Relaxed structures: amorphous Al36Zr29Hf18Si17 oxide

A learned potential made each cell by melting and quenching, and DFT then relaxed it at 0 K.

A cell of the glass, with its volume free (Al12Hf6O62Si6Zr10), relaxed in r2SCAN+rVV10:
96
Lattice="10.5196 0 0 0 10.5196 0 0 0 10.5196" pbc="T T T"
O 0.071 4.438 0.085
Al 7.298 7.241 0.137
Zr 9.116 10.012 0.184
O 2.635 3.625 0.4
O 5.016 4.546 0.385
O 7.587 1.027 0.762
Al 9.051 5.153 0.795
Al 1.219 5.711 0.753
O 7.816 8.734 0.771
Al 4.168 0.924 1.01
O 8.089 3.685 1.12
O 2.721 6.591 1.109
Zr 0.976 2.68 1.25
Al 6.506 4.373 1.211
O 10.268 0.984 1.332
O 2.371 1.134 1.414
O 7.203 6.053 1.511
O 10.19 6.231 1.686
O 0.015 8.835 1.66
O 2.592 9.048 1.9
O 4.581 2.446 2.005
O 4.962 7.852 2.014
Zr 3.679 4.371 2.101
O 4.997 0.05 2.341
Hf 8.582 1.849 2.316
O 1.582 4.546 2.302
Hf 1.16 10.42 2.541
Si 10.484 7.525 2.611
O 10.036 3.24 2.725
Al 3.094 7.458 2.712
O 5.909 4.308 2.918
Si 5.141 9.149 2.989
O 9.046 0.013 3.132
O 4.033 6.038 3.348
Zr 6.021 6.442 3.308
O 1.356 7.266 3.445
Al 5.515 2.547 3.451
O 1.114 1.637 3.696
O 6.56 8.724 3.674
O 7.179 1.955 3.76
O 9.409 7.676 3.802
O 3.186 3.542 3.945
O 3.976 8.658 4.122
Hf 1.044 3.753 4.184
Zr 8.327 9.384 4.511
O 1.517 9.762 4.468
O 10.489 5.208 4.928
O 7.076 6.488 4.997
O 5.108 2.023 5.083
Al 2.841 9.017 5.427
Al 6.8 1.592 5.527
Hf 0.108 7.072 5.51
O 9.712 0.521 5.634
Zr 1.139 0.857 5.731
O 5.336 4.755 5.709
Hf 3.772 3.53 5.907
O 7.283 10.454 5.933
O 1.696 2.76 5.952
O 2.654 5.215 6.083
O 1.931 7.734 6.193
O 9.275 8.522 6.192
Si 6.357 5.84 6.303
O 7.636 2.634 6.564
O 3.122 10.34 6.566
O 5.567 7.082 7.062
O 7.358 5.18 7.379
Hf 8.935 10.247 7.378
O 0.089 6.449 7.482
O 4.352 2.527 7.588
O 0.467 0.412 7.719
Zr 2.207 6.138 7.695
Si 7.869 3.664 7.775
O 9.446 3.795 8.028
Zr 4.303 0.456 8.265
O 6.222 0.298 8.389
O 4.238 5.357 8.455
Si 4.91 6.855 8.538
O 1.894 4.297 8.555
O 3.484 7.701 8.664
O 9.332 8.792 8.904
O 2.626 1.462 8.969
Al 0.314 3.699 8.957
Al 9.941 7.139 8.966
O 8.618 0.725 9.088
Si 1.178 0.814 9.125
O 7.037 3.145 9.077
Zr 3.951 3.499 9.378
Al 6.922 1.444 9.612
O 5.899 7.197 9.703
O 0.415 2.12 9.754
O 1.001 6.947 9.847
O 8.69 6.304 9.958
O 1.058 9.972 10.023
O 4.999 1.753 10.097
O 3.873 9.994 10.162
Zr 2.525 8.533 10.452

A cell of the glass, with its volume free (Al12Hf6O62Si6Zr10), relaxed in r2SCAN+rVV10:
96
Lattice="10.3894 0 0 0 10.3894 0 0 0 10.3894" pbc="T T T"
O 7.937 2.548 0.217
Hf 5.667 8.649 0.178
Hf 4.432 3.348 0.317
O 6.141 4.507 0.332
O 4.116 7.062 0.309
O 10.362 3.647 0.417
O 1.062 9.038 0.47
O 8.796 10.148 0.717
O 2.411 3.781 0.827
Al 9.76 8.64 0.897
Al 7.322 5.649 0.994
Si 8.984 3.277 1.23
Hf 0.584 5.482 1.318
O 1.359 1.5 1.439
O 3.976 1.667 1.404
O 6.815 7.233 1.515
O 6.39 9.971 1.623
O 8.565 4.715 1.853
O 9.831 7.108 1.87
Al 1.279 10.185 1.852
Al 3.596 7.099 1.998
O 4.516 8.589 2.174
O 4.507 3.826 2.401
O 2.085 6.333 2.421
O 9.213 2.266 2.457
Zr 4.634 0.248 2.584
Hf 8.147 0.457 2.635
O 10.142 9.578 2.633
Hf 2.557 2.845 2.722
O 0.752 4.248 3.003
O 4.759 6.316 3.089
O 2.526 10.109 3.11
O 6.399 1.362 3.306
Hf 6.276 7.897 3.391
Si 4.582 4.816 3.699
O 7.823 9.145 3.665
Zr 9.531 7.947 3.86
O 7.896 6.683 4.097
O 3.949 1.576 4.197
O 1.4 1.978 4.182
O 3.053 4.536 4.225
Al 1.498 5.414 4.229
O 8.848 1.112 4.505
Zr 9.905 2.929 4.488
O 5.054 9.567 4.531
Al 2.45 0.667 4.662
O 0.724 6.976 4.662
O 5.735 4.619 4.764
O 8.412 4.083 5.023
Zr 5.921 1.277 5.221
O 3.121 7.804 5.302
O 5.776 7.363 5.396
O 10.072 9.201 5.487
O 0.605 4.574 5.559
Zr 7.291 5.556 5.732
Si 4.55 8.418 5.664
O 7.193 10.377 6.01
Al 9.102 0.246 6.051
O 2.267 10.232 6.168
Zr 1.39 8.313 6.252
O 10.201 1.745 6.446
O 6.348 2.734 6.557
O 7.992 7.471 6.948
O 4.435 1.185 6.988
O 3.957 3.804 6.984
Al 0.064 5.175 7.121
O 4.782 9.039 7.147
Si 4.982 2.619 7.439
O 8.646 5.192 7.487
Zr 6.865 9.021 7.521
O 0.525 6.842 7.57
O 6.013 5.245 7.665
O 3.533 6.524 7.749
Si 4.378 5.154 7.773
O 8.835 10.108 7.784
Si 10.174 2.431 7.919
O 0.567 3.812 8.117
O 8.533 2.533 8.177
O 1.806 8.908 8.246
Zr 3.184 0.089 8.33
Al 8.342 6.85 8.623
Zr 7.313 4.016 8.882
O 5.528 2.726 8.981
O 0.184 1.476 9.196
O 6.739 7.648 9.16
Al 0.79 7.876 9.224
O 6.624 10.185 9.237
O 2.823 1.857 9.295
O 3.864 4.753 9.313
Zr 8.362 0.74 9.431
Al 3.127 6.346 9.494
O 9.465 7.9 9.623
O 4.109 9.668 9.836
O 8.24 5.558 9.862
O 1.466 6.4 10.043
Al 1.386 2.419 10.289

A cell of the glass, with its volume free (Al14Hf7O67Si6Zr10), relaxed in r2SCAN+rVV10:
104
Lattice="10.8252 0 0 0 10.8252 0 0 0 10.8252" pbc="T T T"
O 9.575 9.041 0.007
O 3.158 7.494 0.148
Hf 7.666 1.538 0.249
O 5.656 1.204 0.302
O 0.103 1.151 0.541
Al 8.865 4.893 0.547
Al 9.94 7.319 0.552
Zr 6.841 7.284 0.744
O 5.846 8.951 0.664
O 0.844 3.694 0.843
O 3.039 2.093 1.384
O 7.297 5.083 1.372
O 10.177 5.68 1.394
O 5.028 6.47 1.351
O 0.561 8.006 1.428
Zr 10.521 10.186 1.437
O 8.516 0.36 1.621
Si 3.625 7.247 1.758
O 8.532 7.781 1.847
O 5.103 3.542 1.979
Hf 1.086 2.223 2.112
O 7.495 2.577 2.152
Si 6.625 3.979 2.385
O 2.602 6.184 2.369
O 3.674 8.626 2.57
O 1.411 10.471 2.572
Al 3.981 2.439 2.872
Hf 0.767 5.755 2.921
O 10.34 1.156 3.125
O 4.768 0.879 3.178
Al 8.476 1.392 3.195
Si 8.946 8.062 3.415
O 9.93 9.396 3.399
O 1.305 3.879 3.489
Hf 3.267 10.312 3.527
O 2.411 1.701 3.74
O 9.696 6.679 3.811
O 6.882 4.51 3.884
Al 0.261 10.637 4.144
O 7.574 8.363 4.215
O 7.261 0.563 4.494
O 8.725 2.519 4.594
O 4.204 3.019 4.632
O 1.142 6.539 4.741
Al 2.35 3.201 4.884
O 4.815 9.999 4.965
O 1.835 10.278 5.035
Zr 5.368 1.327 5.118
O 10.179 4.625 5.444
Zr 8.062 4.29 5.469
Al 10.169 6.465 5.589
O 4.124 6.662 5.636
O 10.258 0.314 5.679
Zr 6.612 9.278 5.665
Al 2.423 6.333 5.915
O 10.336 8.187 5.881
O 2.173 4.569 6.078
O 8.359 6.244 6.147
Zr 8.402 1.238 6.234
O 1.403 2.245 6.164
O 6.728 2.718 6.268
Al 1.979 0.591 6.376
O 8.24 10.034 6.612
O 3.698 0.863 6.69
O 6.081 0.328 6.941
Si 5.101 6.492 6.895
Hf 0.422 3.845 7.002
O 6.125 5.192 6.995
O 6.187 7.745 7.004
O 9.376 2.836 7.1
Zr 10.269 9.598 7.071
O 1.808 7.199 7.352
O 10.345 5.987 7.588
O 1.283 10.58 7.724
Si 4.778 0.61 7.903
Zr 7.984 6.582 8.148
Hf 6.36 3.505 8.203
O 4.153 6.284 8.204
Si 0.875 6.43 8.392
O 8.915 8.379 8.361
O 8.138 4.544 8.493
O 4.889 2.105 8.574
O 1.416 4.913 8.693
O 9.804 0.142 8.824
O 7.637 2.069 8.941
Al 9.129 3.072 8.935
O 0.094 2.884 8.997
O 4.573 10.38 9.09
Zr 0.896 0.747 9.501
Al 8.753 9.719 9.482
O 2.406 2.151 9.646
O 6.329 6.792 9.67
O 0.585 7.226 9.775
O 5.562 4.162 9.945
O 7.347 10.546 9.981
Al 1.494 3.735 10.05
Hf 4.435 5.916 10.076
O 8.707 6.418 10.372
O 3.133 4.462 10.543
Al 5.677 10.319 10.464
Zr 4.182 2.669 10.607
O 1.396 9.937 10.551
O 8.866 3.263 10.745
Al 1.581 8.249 10.817

A cell of the glass, with its volume free (Al12Hf6O64Si6Zr11), relaxed in r2SCAN+rVV10:
99
Lattice="10.6403 0 0 0 10.6403 0 0 0 10.6403" pbc="T T T"
O 4.788 3.512 0.009
Al 3.537 0.38 0.257
O 1.866 7.625 0.683
O 4.574 9.636 0.684
Si 7.765 3.249 0.926
Zr 6.96 6.72 0.978
O 10.001 9.317 1.041
Zr 10.555 7.27 1.121
O 4.912 5.974 1.256
O 7.722 10.419 1.255
O 9.152 2.558 1.504
O 7.904 4.79 1.487
Hf 3.867 7.731 1.494
Al 4.78 2.818 1.566
Al 6.14 9.764 1.641
O 3.909 1.301 1.752
Zr 9.666 0.488 1.933
O 6.559 2.569 1.89
O 0.108 5.481 1.858
O 5.891 8.065 2.114
O 8.429 7.31 2.366
O 0.923 0.719 2.743
Hf 9.759 4.202 2.826
O 2.929 6.769 3.007
O 3.112 9.307 2.977
O 4.76 3.833 3.058
O 0.233 7.953 3.249
O 5.678 10.616 3.16
Al 3.889 0.236 3.303
O 0.806 3.267 3.367
Al 6.371 3.175 3.621
O 9.017 0.595 3.745
Si 1.345 1.824 3.839
O 2.994 1.619 4.112
O 7.967 3.67 4.102
Hf 1.925 8.15 4.139
Zr 3.657 5.253 4.16
Zr 9.033 7.491 4.203
O 9.713 5.576 4.323
O 5.085 6.382 4.833
O 6.641 8.606 4.915
Al 6.027 10.231 4.859
O 5.621 2.298 4.991
O 1.917 6.307 5.196
O 4.299 10.357 5.243
Al 8.901 0.133 5.401
O 0.856 1.625 5.375
O 7.66 6.447 5.429
O 9.495 9.105 5.387
Al 3.894 2.394 5.507
O 3.207 3.966 5.52
Si 6.236 7.199 5.608
O 7.226 0.519 5.767
Zr 8.664 4.688 5.931
O 1.796 9.238 5.9
Al 6.984 2.258 6.277
O 0.149 4.336 6.344
Si 0.994 5.776 6.435
O 6.746 4.074 6.479
O 8.802 2.662 6.551
O 10.394 6.903 6.613
O 9.776 0.417 6.924
Hf 0.108 2.255 7.038
Hf 3.271 10.295 6.987
O 3.501 1.707 7.099
Zr 0.024 9.244 7.148
O 5.86 7.289 7.165
O 1.804 5.792 7.808
O 5.33 10.093 7.808
O 6.174 2.089 7.855
O 1.387 0.287 8.035
O 8.414 5.309 7.959
O 3.308 8.738 8.234
O 8.91 8.699 8.202
O 4.582 4.445 8.38
O 1.285 3.167 8.464
Zr 6.622 4.269 8.521
Si 5.938 0.713 8.687
Hf 9.569 6.781 8.65
Zr 5.284 8.122 8.826
O 0.64 8.191 8.855
Zr 3.436 2.903 8.995
Al 1.323 4.826 9.188
O 7.313 0.281 9.332
O 4.613 1.09 9.612
Al 2.245 8.182 9.618
Si 1.202 0.471 9.698
O 6.173 5.935 9.715
O 0.035 5.718 9.896
O 10.278 0.543 10.038
O 7.558 3.205 9.996
O 3.841 7.164 9.976
O 2.72 4.606 10.145
Zr 8.539 9.53 10.114
Al 4.403 5.308 10.238
O 2.23 1.616 10.293
O 6.656 8.481 10.27
O 2.18 9.914 10.302
O 8.818 7.337 10.472

A cell of the glass, with its volume free (Al14Hf7O67Si6Zr10), relaxed in r2SCAN+rVV10:
104
Lattice="10.6035 0 0 0 10.6035 0 0 0 10.6035" pbc="T T T"
O 5.732 10.039 0.017
Hf 6.688 6.014 0.097
Zr 7.186 0.936 0.196
O 5.383 7.647 0.156
O 9.827 9.18 0.279
O 3.391 4.855 0.439
O 10.377 3.747 0.59
O 6.244 3.883 0.679
Zr 1.894 10.375 0.748
O 8.406 5.139 0.806
O 1.646 6.564 1.11
Al 4.888 9.089 1.313
O 3.917 2.731 1.547
Zr 10.427 5.737 1.474
O 3.713 10.517 1.659
O 3.669 7.711 1.832
O 7.972 10.355 1.782
O 0.659 0.913 1.91
Si 3.133 4.126 1.887
Al 9.116 9.063 1.875
O 6.075 1.454 2.112
O 8.476 2.283 2.062
O 1.57 3.956 2.086
O 6.364 5.92 2.216
O 1.213 9.101 2.233
O 9.086 7.38 2.318
Hf 7.454 4.11 2.353
Zr 10.569 2.76 2.505
Al 1.965 7.503 2.581
Al 4.357 1.32 2.665
O 5.736 8.706 2.846
Al 7.552 1.038 2.966
O 3.871 4.989 3.019
O 9.465 4.483 3.083
Hf 4.855 6.704 3.259
Al 0.561 10.467 3.414
O 0.499 6.437 3.46
O 9.661 9.447 3.616
O 2.975 1.905 3.803
Al 9.731 7.539 4.056
O 4.88 0.367 4.212
O 10.237 1.305 4.221
O 7.082 3.522 4.243
O 2.741 7.223 4.205
O 0.926 3.663 4.365
O 7.528 0.308 4.531
O 1.794 10.105 4.53
Zr 6.069 9.336 4.722
Si 2.281 2.924 4.834
Al 10.288 4.969 4.755
O 5.938 7.086 4.883
O 8.943 6.224 5.014
Al 8.918 10.039 5.194
O 3.463 3.846 5.443
Si 1.583 7.188 5.403
O 0.262 8.107 5.351
Zr 3.26 0.128 5.501
O 7.967 8.558 5.472
O 9.374 3.548 5.692
Si 7.713 3.648 5.733
O 4.404 8.987 5.784
Al 7.435 6.81 5.862
O 1.62 1.928 5.978
Al 10.337 1.915 5.986
O 1.021 5.708 6.012
O 7.115 5.039 6.386
O 9.55 0.307 6.564
O 7.313 2.402 6.673
O 2.472 7.704 6.672
O 3.914 1.574 6.943
Si 3.791 4.283 6.949
O 4.366 5.798 6.876
Al 4.327 7.588 6.899
O 6.045 10.157 7.396
O 2.269 10.327 7.386
O 6.378 7.229 7.46
Zr 5.802 1.501 7.57
O 5.077 3.682 7.802
O 2.437 4.001 7.82
Al 1.204 5.324 7.81
O 0.052 2.054 7.852
Al 6.059 5.388 7.87
Hf 2.076 1.658 8.131
O 10.285 4.707 8.241
Zr 1.762 8.68 8.378
O 10.216 8.668 8.484
O 4.161 8.21 8.556
Zr 9.692 0.387 8.673
O 1.97 6.538 8.853
O 7.404 4.973 9.022
Hf 6.223 8.863 8.986
O 7.845 10.273 9.237
O 1.011 0.296 9.508
O 5.902 1.891 9.524
O 5.022 5.541 9.461
Zr 9.151 4.008 9.612
O 3.164 2.084 9.689
O 8.75 1.937 9.759
O 7.83 7.699 9.803
Si 9.478 7.981 9.814
Hf 4.632 3.439 10.118
O 10.097 6.57 10.214
O 2.431 8.747 10.291
Hf 3.36 6.818 10.355

A cell of the glass, with its volume free (Al12Hf6O62Si6Zr10), relaxed in r2SCAN+rVV10:
96
Lattice="10.6312 0 0 0 10.6312 0 0 0 10.6312" pbc="T T T"
Zr 5.112 3.736 0.074
O 5.829 5.501 0.088
O 6.448 2.171 0.264
Zr 5.468 0.087 0.598
O 0.553 10.506 0.564
O 0.947 5.574 0.664
O 2.77 7.41 0.654
Al 1.78 1.046 1.031
O 3.489 0.912 1.32
Zr 8.402 2.589 1.254
O 10.06 3.748 1.277
O 4.767 8.907 1.311
O 10.519 7.941 1.39
O 7.262 10.028 1.383
Zr 9.385 9.923 1.562
O 4.363 3.414 1.911
O 7.061 3.657 2.241
Zr 1.546 6.876 2.226
O 1.222 2.021 2.397
Al 0.723 3.732 2.451
O 5.665 0.803 2.59
O 9.025 1.206 2.564
Al 4.236 1.796 2.655
O 4.287 6.345 2.7
Al 4.395 8.073 2.804
O 1.922 4.915 2.877
O 0.242 10.13 3.219
Al 6.8 10.088 3.205
O 8.454 9.188 3.382
Hf 3.888 4.661 3.543
O 2.701 8.28 3.461
Si 7.195 4.201 3.742
O 8.178 5.482 3.659
O 5.585 8.87 3.788
O 10.383 3.528 3.924
O 0.185 6.903 3.931
Hf 10.54 1.421 3.983
O 3.498 2.455 4.083
O 5.745 4.501 4.467
Zr 10.042 8.764 4.54
O 7.729 3.108 4.835
O 6.808 0.133 4.909
Zr 9.724 5.369 4.881
Al 2.667 8.867 5.139
O 3.706 10.317 5.173
O 3.169 5.224 5.293
O 9.612 0.217 5.485
O 1.233 1.363 5.526
Hf 3.261 1.557 5.844
O 1.074 9.217 5.828
Hf 5.637 9.337 5.823
O 9.156 7.391 5.866
O 6.439 7.527 5.943
Al 8.002 0.515 6.141
O 3.653 7.734 6.128
Zr 6.41 3.653 6.434
O 0.154 4.588 6.378
O 7.925 5.269 6.358
O 4.872 2.47 6.464
Si 3.615 6.134 6.524
Si 7.767 6.875 6.541
Al 0.738 0.116 6.75
O 7.656 1.945 7.114
O 7.554 9.7 7.07
O 5.008 5.529 7.159
O 2.195 3.096 7.445
Si 1.265 4.445 7.465
O 2.302 5.775 7.543
O 4.913 10.204 7.485
O 2.439 0.347 7.598
O 10.347 0.349 8.126
O 7.637 7.115 8.164
Si 3.802 0.119 8.498
O 6.309 3.785 8.65
Hf 5.886 6.233 8.914
O 0.669 4.557 8.992
Zr 7.524 9.135 8.99
Hf 7.504 2.128 9.087
Al 2.643 2.686 9.119
O 3.975 6.937 9.136
O 4.063 1.616 9.178
O 6.612 0.22 9.441
O 0.686 7.522 9.395
Zr 2.126 6.146 9.723
Al 10.608 0.777 9.757
O 5.966 8.163 9.755
O 3.759 9.809 9.806
O 8.758 3.475 9.868
O 3.295 4.151 9.868
O 1.388 1.904 10.088
O 9.136 8.875 10.215
O 9.194 6.203 10.346
Al 10.061 4.681 10.352
Al 4.177 8.192 10.417
O 8.982 1.033 10.462
Si 10.088 7.529 10.455
